Relaxed surfaces of Sr2Pd6Si (R-3m)

Miller indices refer to the conventional cell with roughly a = 5.8 Å, c = 16.7 Å. A slab's termination, or an adsorbate's site, needn't be the most stable one. Unless it was free, the lattice is the bulk crystal's, which may come from another functional.

A (10-11) slab (18 Pd, 3 Si and 6 Sr atoms), relaxed in r2SCAN:
27
Lattice="5.906 0 0 -2.953 5.7859 0 0 0 27.8015" pbc="T T F"
Sr 0 4.199 7.483
Pd 1.478 1.303 7.731
Pd 4.428 1.303 7.731
Pd 2.953 3.593 8.162
Si 0 0.018 9.036
Pd 0 2.126 10.169
Sr 2.953 1.486 10.346
Pd -1.419 4.479 10.326
Pd 1.419 4.479 10.326
Pd 1.464 2.845 12.584
Pd 4.442 2.845 12.584
Sr 2.953 5.764 12.59
Pd 0 5.192 12.768
Si 2.953 1.507 13.901
Pd 2.953 3.609 15.033
Pd 1.464 0.17 15.218
Pd 4.442 0.17 15.218
Sr 0 3.036 15.212
Sr 2.953 1.529 17.455
Pd -1.534 4.321 17.475
Pd 1.534 4.321 17.475
Pd 0 0.888 17.633
Si 0 2.997 18.765
Pd 0 5.207 19.64
Pd 1.478 1.711 20.07
Pd 4.428 1.711 20.07
Sr 2.953 4.601 20.319

A (0001) slab (18 Pd, 3 Si and 6 Sr atoms), relaxed in r2SCAN:
27
Lattice="5.906 0 0 -2.953 5.1148 0 0 0 29.7672" pbc="T T F"
Pd 0 1.731 7.715
Pd -1.454 4.249 7.715
Pd 1.454 4.249 7.715
Sr 2.953 1.705 8.221
Si 0 0 9.314
Sr 0 3.41 10.403
Pd 1.484 0.857 11.007
Pd 4.422 0.857 11.007
Pd 2.953 3.401 11.007
Pd 2.953 0.014 13.219
Pd 1.489 2.55 13.219
Pd 4.417 2.55 13.219
Sr 0 0 13.808
Si 0 3.41 14.884
Sr 2.953 1.705 15.959
Pd 0 1.691 16.548
Pd -1.489 4.269 16.548
Pd 1.489 4.269 16.548
Pd 1.469 0.848 18.76
Pd 4.437 0.848 18.76
Pd 2.953 3.419 18.76
Sr 0 3.41 19.364
Si 2.953 1.705 20.453
Sr 0 0 21.546
Pd -1.454 2.571 22.053
Pd 1.454 2.571 22.053
Pd 0 5.088 22.053

A (20-25) slab (36 Pd, 6 Si and 12 Sr atoms), relaxed in r2SCAN:
54
Lattice="5.906 0 0 -2.953 13.9623 0 0 0 28.9158" pbc="T T F"
Pd 1.422 0.735 7.83
Pd 4.483 0.736 7.83
Sr 0.001 11.958 8.584
Si -0.002 0.064 9.506
Pd 2.953 11.633 9.459
Pd -0.001 2.46 9.747
Pd -1.476 9.346 9.808
Pd 1.476 9.344 9.808
Sr 2.952 1.926 10.057
Sr 2.954 6.574 10.483
Pd -1.398 13.221 11.128
Pd 1.397 13.221 11.129
Pd 0.001 6.25 11.287
Si -0.001 8.599 11.476
Pd 1.451 3.96 11.671
Pd 4.454 3.961 11.67
Pd -0.001 10.959 11.827
Sr 2.952 10.415 12.214
Sr 0 1.285 12.709
Pd 2.953 0.777 13.105
Pd -1.534 7.778 13.118
Pd 1.534 7.778 13.117
Si 2.953 3.141 13.394
Pd 2.953 5.5 13.67
Pd -1.478 12.487 13.809
Pd 1.477 12.487 13.81
Sr 0 5.003 14.13
Sr 0 9.785 14.786
Pd 1.478 2.302 15.106
Pd 4.429 2.301 15.106
Pd 2.953 9.288 15.246
Si 2.953 11.647 15.522
Pd 0 0.049 15.811
Pd 1.534 7.01 15.798
Pd 4.372 7.01 15.799
Sr 0 13.503 16.207
Sr 2.954 4.373 16.701
Pd 0.001 3.829 17.089
Pd -1.451 10.828 17.245
Pd 1.452 10.828 17.245
Si 0.001 6.189 17.44
Pd -0.001 8.538 17.629
Pd 1.398 1.567 17.788
Pd 4.509 1.567 17.787
Sr 2.952 8.215 18.433
Sr 2.954 12.863 18.859
Pd 1.476 5.443 19.108
Pd 4.43 5.444 19.108
Pd 0.001 12.328 19.169
Si 2.955 0.762 19.409
Pd 2.953 3.155 19.457
Sr -0.001 2.83 20.332
Pd 1.531 0.091 21.086
Pd 4.376 0.09 21.086

A (11-23) slab (24 Pd, 4 Si and 8 Sr atoms), relaxed in r2SCAN:
36
Lattice="6.4959 0 0 2.6848 9.8709 0 0 0 24.7733" pbc="T T F"
Sr 3.73 4.145 7.816
Pd 4.59 9.345 7.838
Pd 6.791 4.09 8.113
Pd 8.411 9.382 8.329
Si 3.682 0.67 8.731
Sr 6.591 7.072 8.701
Pd 3.341 7.052 8.986
Pd 1.859 2.1 9.05
Pd 5.55 2.027 9.259
Pd 1.93 4.755 10.172
Pd 5.635 4.666 10.478
Sr 3.808 9.547 10.708
Pd 6.994 9.517 10.763
Si 3.77 5.958 11.06
Pd 8.406 7.346 11.538
Sr 3.768 2.532 11.605
Pd 6.993 2.504 11.613
Pd 5.674 7.23 11.743
Pd 5.759 0.262 13.031
Pd 3.027 0.145 13.236
Pd 4.44 4.988 13.161
Sr 7.665 4.96 13.168
Si 1.167 1.533 13.713
Pd 7.124 7.845 14.011
Sr 3.814 7.815 14.065
Pd 5.798 2.826 14.295
Pd 3.008 2.736 14.602
Pd 5.883 5.465 15.514
Pd 3.078 5.391 15.723
Pd 1.597 0.44 15.788
Si 7.752 6.821 16.042
Sr 4.842 0.419 16.072
Pd 5.707 7.98 16.445
Pd 4.642 3.401 16.66
Pd 3.032 8.017 16.935
Sr 1.208 3.347 16.957
